Relaxed surfaces of VFe6Ti (P4/mmm)

Miller indices refer to the conventional cell with roughly a = 4.1 Å, c = 5.8 Å. A slab's termination, or an adsorbate's site, needn't be the most stable one. Unless it was free, the lattice is the bulk crystal's, which may come from another functional.

A (100) slab (18 Fe, 3 Ti and 3 V atoms, net moment 33.3 μB), relaxed in r2SCAN with the first 8 atoms held:
24
Lattice="4.1006 0 0 0 5.8273 0 0 0 24.9516" pbc="T T F"
V 0 0 11.451
Fe 2.05 1.429 11.451
Fe 0 2.914 11.451
Fe 2.05 4.398 11.451
Fe 2.05 0 13.501
Fe 0 1.429 13.501
Ti 2.05 2.914 13.501
Fe 0 4.398 13.501
Fe 2.05 1.483 7.334
Fe 2.05 4.345 7.334
V 0 0 7.358
Fe 0 2.914 7.354
Fe 2.05 0 9.376
Fe 0 1.423 9.387
Ti 2.05 2.914 9.4
Fe 0 4.404 9.387
V 0 0 15.528
Fe 2.05 1.458 15.58
Fe 0 2.914 15.568
Fe 2.05 4.37 15.58
Fe 0 1.382 17.521
Fe 0 4.445 17.521
Fe 2.05 0 17.594
Ti 2.05 2.914 17.723

A (001) slab (12 Fe, 2 Ti and 2 V atoms, net moment 23.8 μB), relaxed in r2SCAN with the first 8 atoms held:
16
Lattice="4.1006 0 0 0 4.1006 0 0 0 24.8698" pbc="T T F"
Fe 2.05 0 10.208
Fe 0 2.05 10.208
Fe 0 0 11.693
Ti 2.05 2.05 11.693
Fe 2.05 0 13.177
Fe 0 2.05 13.177
V 0 0 14.606
Fe 2.05 2.05 14.606
Fe 2.05 0 7.364
Fe 0 2.05 7.364
Fe 2.05 2.05 8.725
V 0 0 8.768
Fe 2.05 0 16.071
Fe 0 2.05 16.071
Fe 0 0 17.367
Ti 2.05 2.05 17.533

A (112) slab (30 Fe, 5 Ti and 5 V atoms, net moment 56.3 μB), relaxed in r2SCAN:
40
Lattice="5.7992 0 0 0 8.2212 0 0 0 22.9605" pbc="T T F"
Ti 2.9 2.085 7.261
Fe 0 2.065 7.388
Fe 1.381 4.145 7.424
Fe 4.418 4.145 7.424
Fe 0 6.19 7.368
V 2.9 6.17 7.354
Fe 1.42 8.217 7.382
Fe 4.38 8.217 7.382
Ti 0 0.024 9.437
Fe 2.9 0.028 9.403
Fe 1.474 2.096 9.417
Fe 4.325 2.096 9.417
V 0 4.129 9.44
Fe 2.9 4.128 9.406
Fe 1.457 6.168 9.396
Fe 4.342 6.168 9.396
Fe 1.461 0.055 11.498
Fe 4.338 0.055 11.498
Fe 0 2.085 11.48
V 2.9 2.085 11.48
Fe 1.461 4.116 11.462
Fe 4.338 4.116 11.462
Fe 0 6.196 11.48
Ti 2.9 6.196 11.48
V 0 0.041 13.52
Fe 1.474 2.074 13.544
Fe 4.325 2.074 13.544
Ti 0 4.146 13.524
Fe 2.9 0.042 13.555
Fe 2.9 4.143 13.558
Fe 1.457 6.224 13.564
Fe 4.342 6.224 13.564
Fe 1.381 0.025 15.536
Fe 4.418 0.025 15.536
Fe 0 2.105 15.572
Fe 1.42 4.175 15.579
Fe 4.38 4.175 15.579
Fe 0 6.201 15.593
V 2.9 6.222 15.606
Ti 2.9 2.086 15.699

A (101) slab (24 Fe, 4 Ti and 4 V atoms, net moment 43.9 μB), relaxed in r2SCAN with the first 12 atoms held:
32
Lattice="4.1006 0 0 0 7.1255 0 0 0 27.2919" pbc="T T F"
Fe 2.05 3.574 11.526
Fe 0 0.057 11.558
Fe 2.05 1.226 12.38
Fe 0 4.789 12.38
Fe 0 2.394 13.203
Fe 2.05 6.003 13.235
V 0 0.046 14.057
Ti 2.05 3.609 14.057
Fe 2.05 1.214 14.879
Fe 0 4.823 14.912
Fe 0 2.429 15.734
Fe 2.05 5.992 15.734
Ti 2.05 1.219 7.419
V 0 4.751 7.44
Fe 2.05 5.927 8.238
Fe 0 2.434 8.312
Fe 0 0.031 8.946
Fe 2.05 3.586 8.979
Fe 2.05 1.231 9.809
Fe 0 4.764 9.81
V 0 2.402 10.719
Ti 2.05 5.972 10.705
Fe 0 0.027 16.541
Fe 2.05 3.648 16.581
Ti 2.05 1.249 17.4
V 0 4.812 17.402
Fe 0 2.459 18.407
Fe 2.05 5.985 18.379
Fe 0 0.066 19.02
Fe 2.05 3.628 19.035
Fe 0 4.822 19.746
Fe 2.05 1.253 19.797

A (110) slab (24 Fe, 4 Ti and 4 V atoms, net moment 46.4 μB), relaxed in r2SCAN with the first 16 atoms held:
32
Lattice="5.7992 0 0 0 5.8273 0 0 0 24.8485" pbc="T T F"
V 0 0 10.25
Fe 2.9 0 10.25
Fe 0 2.914 10.25
Ti 2.9 2.914 10.25
Fe 1.45 1.429 11.699
Fe 4.349 1.429 11.699
Fe 1.45 4.398 11.699
Fe 4.349 4.398 11.699
Fe 0 0 13.149
V 2.9 0 13.149
Ti 0 2.914 13.149
Fe 2.9 2.914 13.149
Fe 1.45 1.429 14.599
Fe 4.349 1.429 14.599
Fe 1.45 4.398 14.599
Fe 4.349 4.398 14.599
V 2.9 0 7.346
Ti 0 2.914 7.367
Fe 0 0 7.458
Fe 2.9 2.914 7.478
Fe 1.441 1.44 8.764
Fe 4.359 1.44 8.764
Fe 1.441 4.387 8.764
Fe 4.359 4.387 8.764
V 0 0 15.994
Fe 2.9 0 16.112
Fe 0 2.914 16.111
Ti 2.9 2.914 16.068
Fe 1.332 1.336 17.515
Fe 4.467 1.336 17.515
Fe 1.332 4.492 17.515
Fe 4.467 4.492 17.515

A (111) slab (48 Fe, 8 Ti and 8 V atoms, net moment 92.3 μB), relaxed in r2SCAN:
64
Lattice="5.7992 0 0 0 13.0177 0 0 0 25.0839" pbc="T T F"
Fe 0 11.69 7.507
V 2.9 11.984 7.495
Fe 1.418 9.87 8.04
Fe 4.381 9.87 8.04
Fe 1.499 3.442 8.112
Fe 4.301 3.442 8.112
Ti 0 1.338 8.517
Ti 2.9 7.853 8.491
Fe 2.9 1.423 8.628
Fe 0 7.881 8.62
Fe 1.426 5.869 9.211
Fe 4.373 5.869 9.211
Fe 1.439 12.422 9.315
Fe 4.36 12.422 9.315
Fe 0 3.947 9.929
Fe 2.9 10.454 9.937
V 2.9 3.959 10.004
V 0 10.429 9.981
Fe 1.425 2.011 10.6
Fe 4.374 2.011 10.6
Fe 1.473 8.498 10.551
Fe 4.326 8.498 10.551
Ti 0 6.535 11.213
Fe 2.9 6.532 11.195
Fe 0 0.038 11.264
Ti 2.9 0.052 11.265
Fe 1.441 4.569 11.918
Fe 4.359 4.569 11.918
Fe 1.458 11.066 11.871
Fe 4.341 11.066 11.871
Fe 2.9 2.647 12.547
Fe 0 9.13 12.537
V 2.9 9.133 12.527
V 0 2.644 12.557
Fe 1.442 0.71 13.213
Fe 4.357 0.71 13.213
Fe 1.459 7.207 13.166
Fe 4.34 7.207 13.166
Ti 0 11.724 13.819
Fe 2.9 11.738 13.82
Fe 0 5.244 13.889
Ti 2.9 5.242 13.871
Fe 1.427 3.278 14.533
Fe 4.373 3.278 14.533
Fe 1.475 9.765 14.484
Fe 4.325 9.765 14.484
Fe 0 1.323 15.147
V 2.9 1.347 15.103
V 0 7.817 15.08
Fe 2.9 7.83 15.155
Fe 1.46 12.372 15.769
Fe 4.339 12.372 15.769
Fe 1.473 5.907 15.873
Fe 4.326 5.907 15.873
Fe 2.9 3.895 16.464
Fe 0 10.353 16.456
Ti 0 3.923 16.593
Ti 2.9 10.438 16.567
Fe 1.481 1.907 17.044
Fe 4.318 1.907 17.044
Fe 1.401 8.334 16.972
Fe 4.398 8.334 16.972
Fe 2.9 0.086 17.576
V 0 12.81 17.589

A (113) slab (42 Fe, 7 Ti and 7 V atoms, net moment 79.3 μB), relaxed in r2SCAN with the first 20 atoms held:
56
Lattice="5.7992 0 0 2.8996 10.4702 0 0 0 25.5699" pbc="T T F"
Fe 4.349 6.896 11.004
Fe 7.249 6.896 11.004
V 2.9 8.896 11.384
Fe 5.799 8.896 11.384
Fe 1.45 0.425 11.765
Fe 4.349 0.425 11.765
Fe 2.9 2.456 12.191
Ti 5.799 2.456 12.191
Fe 1.45 4.487 12.618
Fe 4.349 4.487 12.618
Fe 2.9 6.487 12.998
V 5.799 6.487 12.998
Fe 4.349 8.486 13.378
Fe 7.249 8.486 13.378
Ti 2.9 0.047 13.805
Fe 5.799 0.047 13.805
Fe 1.45 2.078 14.232
Fe 4.349 2.078 14.232
V 2.9 4.078 14.612
Fe 5.799 4.078 14.612
Ti 2.9 9.44 7.468
Fe 5.799 9.781 7.513
Fe 1.463 1.214 7.809
Fe 4.336 1.214 7.809
V 5.799 3.234 8.14
Fe 2.9 3.207 8.16
Fe 1.499 5.215 8.543
Fe 4.3 5.215 8.543
Ti 5.799 7.276 8.821
Fe 2.9 7.224 8.969
Fe 4.342 9.285 9.4
Fe 7.257 9.285 9.4
V 2.9 0.846 9.802
Fe 5.799 0.822 9.763
Fe 1.436 2.836 10.139
Fe 4.363 2.836 10.139
Fe 5.799 4.88 10.545
Ti 2.9 4.856 10.583
Fe 4.372 6.064 15.036
Fe 7.226 6.064 15.036
Ti 2.9 8.102 15.404
Fe 5.799 8.091 15.438
Fe 4.358 10.147 15.846
Fe 7.24 10.147 15.846
Fe 2.9 1.691 16.229
V 5.799 1.696 16.18
Fe 1.489 3.686 16.657
Fe 4.31 3.686 16.657
Fe 2.9 5.725 17.033
Ti 5.799 5.706 17.154
Fe 4.3 7.771 17.43
Fe 7.298 7.771 17.43
Fe 2.9 9.802 17.815
V 5.799 9.753 17.826
Fe 1.416 1.367 18.106
Fe 4.383 1.367 18.106

A (102) slab (30 Fe, 5 Ti and 5 V atoms, net moment 57.2 μB), relaxed in r2SCAN with the first 16 atoms held:
40
Lattice="4.1006 0 0 0 10.0607 0 0 0 25.4337" pbc="T T F"
V 0 3.375 10.936
Fe 0 5.874 10.913
Fe 0 8.406 10.936
Fe 0 0.876 10.958
Fe 2.05 1.704 12.123
Fe 2.05 4.203 12.1
Ti 2.05 6.734 12.123
Fe 2.05 9.266 12.146
V 0 0.033 13.311
Fe 0 2.532 13.288
Fe 0 5.063 13.311
Fe 0 7.594 13.333
Fe 2.05 0.86 14.475
Ti 2.05 3.392 14.498
Fe 2.05 5.923 14.521
Fe 2.05 8.422 14.498
Ti 2.05 3.205 7.347
Fe 2.05 8.261 7.441
Fe 2.05 0.672 7.477
Fe 2.05 5.761 7.501
Fe 0 1.682 8.521
Fe 0 4.216 8.541
V 0 6.721 8.547
Fe 0 9.235 8.478
Fe 2.05 2.557 9.713
Fe 2.05 5.033 9.744
Fe 2.05 7.544 9.727
Ti 2.05 0.018 9.754
Fe 0 1.725 15.703
Fe 0 4.262 15.734
V 0 6.756 15.673
Fe 0 9.257 15.669
Ti 2.05 0.025 16.924
Fe 2.05 2.581 16.943
Fe 2.05 5.098 16.915
Fe 2.05 7.546 16.914
Fe 0 6.108 17.94
Fe 0 1.054 18.027
V 0 3.569 17.984
Fe 0 8.566 17.993

A (312) slab (54 Fe, 9 Ti and 9 V atoms, net moment 103.6 μB), relaxed in r2SCAN:
72
Lattice="8.2212 0 0 0.0398 10.0607 0 0 0 24.2004" pbc="T T F"
Ti 8.213 6.541 7.308
Fe 0.025 1.548 7.423
Fe 4.086 1.531 7.432
Fe 4.107 4.012 7.431
V 4.126 6.52 7.433
Fe 4.027 9.059 7.405
Fe 8.232 3.996 7.524
Fe 0.144 9.093 7.461
Ti 6.185 10.057 8.43
Fe 2.04 2.511 8.492
Fe 6.177 2.543 8.472
Fe 2.059 4.998 8.505
Fe 6.171 5.001 8.5
Fe 2.079 7.531 8.473
Fe 6.166 7.515 8.497
V 2.053 0.004 8.565
Fe 4.103 0.8 9.742
Fe 8.21 0.836 9.717
Ti 4.107 3.335 9.742
Fe 8.211 5.845 9.671
Fe 4.136 5.862 9.693
Fe 4.128 8.359 9.708
Fe 8.237 8.36 9.714
V 8.22 3.335 9.757
Fe 2.042 1.656 10.927
Fe 6.158 1.659 10.913
Fe 2.029 4.152 10.939
Fe 6.189 4.193 10.913
Ti 2.059 6.681 10.903
V 6.18 6.689 10.898
Fe 2.099 9.214 10.906
Fe 6.163 9.193 10.896
Fe 0.01 2.514 12.11
Fe 4.079 2.483 12.125
Fe 4.111 5.014 12.1
Fe 8.221 5.014 12.1
Fe 4.142 7.545 12.076
Fe 8.211 7.514 12.091
V 4.131 10.044 12.1
Ti 8.241 10.044 12.1
Fe 2.059 0.835 13.304
Fe 6.122 0.814 13.294
V 2.041 3.339 13.302
Ti 6.162 3.347 13.297
Fe 2.033 5.835 13.287
Fe 6.192 5.876 13.261
Fe 2.063 8.37 13.287
Fe 6.179 8.372 13.273
V 8.222 6.694 14.444
Fe 4.093 1.669 14.492
Fe 8.205 1.669 14.487
Fe 4.085 4.166 14.507
Fe 8.232 4.183 14.529
Ti 4.114 6.694 14.458
Fe 4.118 9.228 14.459
Fe 8.232 9.192 14.484
V 6.168 10.025 15.636
Fe 2.055 2.513 15.703
Fe 6.142 2.497 15.728
Fe 2.05 5.027 15.7
Fe 6.162 5.03 15.695
Fe 2.044 7.486 15.728
Fe 6.181 7.517 15.709
Ti 2.076 10.032 15.77
Fe 8.077 0.935 16.74
Fe 8.21 6.033 16.677
Fe 4.194 0.969 16.795
V 4.095 3.508 16.768
Fe 4.114 6.016 16.769
Fe 4.135 8.497 16.769
Fe 8.196 8.48 16.778
Ti 8.229 3.487 16.892

A (201) slab (36 Fe, 6 Ti and 6 V atoms, net moment 67.6 μB), relaxed in r2SCAN with the first 18 atoms held:
48
Lattice="4.1006 0 0 0 12.355 0 0 0 26.3045" pbc="T T F"
Fe 0 2.108 11.218
Fe 2.05 8.285 11.218
Fe 2.05 3.455 11.692
V 0 9.633 11.692
Fe 0 4.803 12.167
Fe 2.05 10.981 12.167
Fe 0 0.026 12.659
Ti 2.05 6.204 12.659
Fe 2.05 1.427 13.152
Fe 0 7.605 13.152
V 0 2.775 13.627
Fe 2.05 8.952 13.627
Fe 2.05 4.123 14.101
Fe 0 10.3 14.101
Fe 0 5.523 14.594
Ti 2.05 11.701 14.594
Fe 0 0.747 15.086
Fe 2.05 6.924 15.086
Fe 0 3.459 7.559
Fe 2.05 4.89 7.866
V 0 10.974 7.956
Fe 2.05 0.058 8.334
Fe 0 6.129 8.393
Ti 2.05 7.674 8.655
Fe 0 1.357 8.837
Fe 2.05 2.728 9.137
Fe 0 8.936 9.354
Fe 2.05 10.3 9.704
V 0 4.125 9.79
Fe 2.05 5.521 10.22
Fe 0 11.645 10.201
Ti 2.05 0.698 10.725
Fe 0 6.89 10.718
Fe 2.05 2.089 15.568
V 0 8.281 15.563
Fe 0 3.416 16.045
Fe 2.05 9.657 16.085
Ti 2.05 4.845 16.513
Fe 0 11.042 16.607
Fe 2.05 0.104 16.981
Fe 0 6.276 17.162
V 0 1.354 17.515
Fe 2.05 7.631 17.469
Fe 0 8.891 17.887
Fe 2.05 2.771 17.97
Fe 0 4.079 18.43
Ti 2.05 10.369 18.385
Fe 2.05 5.507 18.777

A (210) slab (36 Fe, 6 Ti and 6 V atoms, net moment 69.5 μB), relaxed in r2SCAN with the first 16 atoms held:
48
Lattice="5.8273 0 0 0 9.1693 0 0 0 24.7862" pbc="T T F"
Fe 1.429 2.751 11.018
Fe 4.398 2.751 11.018
V 0 7.335 11.018
Fe 2.914 7.335 11.018
Fe 0 0.917 11.935
Ti 2.914 0.917 11.935
Fe 1.429 5.502 11.935
Fe 4.398 5.502 11.935
V 0 3.668 12.852
Fe 2.914 3.668 12.852
Fe 1.429 8.252 12.852
Fe 4.398 8.252 12.852
Fe 1.429 1.834 13.769
Fe 4.398 1.834 13.769
Fe 0 6.419 13.769
Ti 2.914 6.419 13.769
Fe 1.409 1.073 7.435
Fe 4.418 1.073 7.435
V 0 5.756 7.407
Fe 2.914 5.454 7.488
Ti 2.914 8.225 8.119
Fe 1.442 3.684 8.191
Fe 4.385 3.684 8.191
Fe 0 8.322 8.215
Fe 2.914 1.846 9.147
V 0 1.863 9.217
Fe 1.441 6.446 9.182
Fe 4.387 6.446 9.182
Fe 0 4.59 10.079
Ti 2.914 4.566 10.11
Fe 1.453 9.157 10.073
Fe 4.374 9.157 10.073
V 0 0.008 14.67
Fe 1.416 4.586 14.696
Fe 4.412 4.586 14.696
Fe 2.914 9.167 14.707
Ti 2.914 2.728 15.591
Fe 1.454 7.322 15.629
Fe 4.373 7.322 15.629
Fe 0 2.727 15.65
Fe 2.914 5.428 16.538
Fe 1.43 0.876 16.568
Fe 4.397 0.876 16.568
V 0 5.5 16.586
Fe 0 8.278 17.313
Fe 1.449 3.6 17.374
Fe 4.379 3.6 17.374
Ti 2.914 8.04 17.436
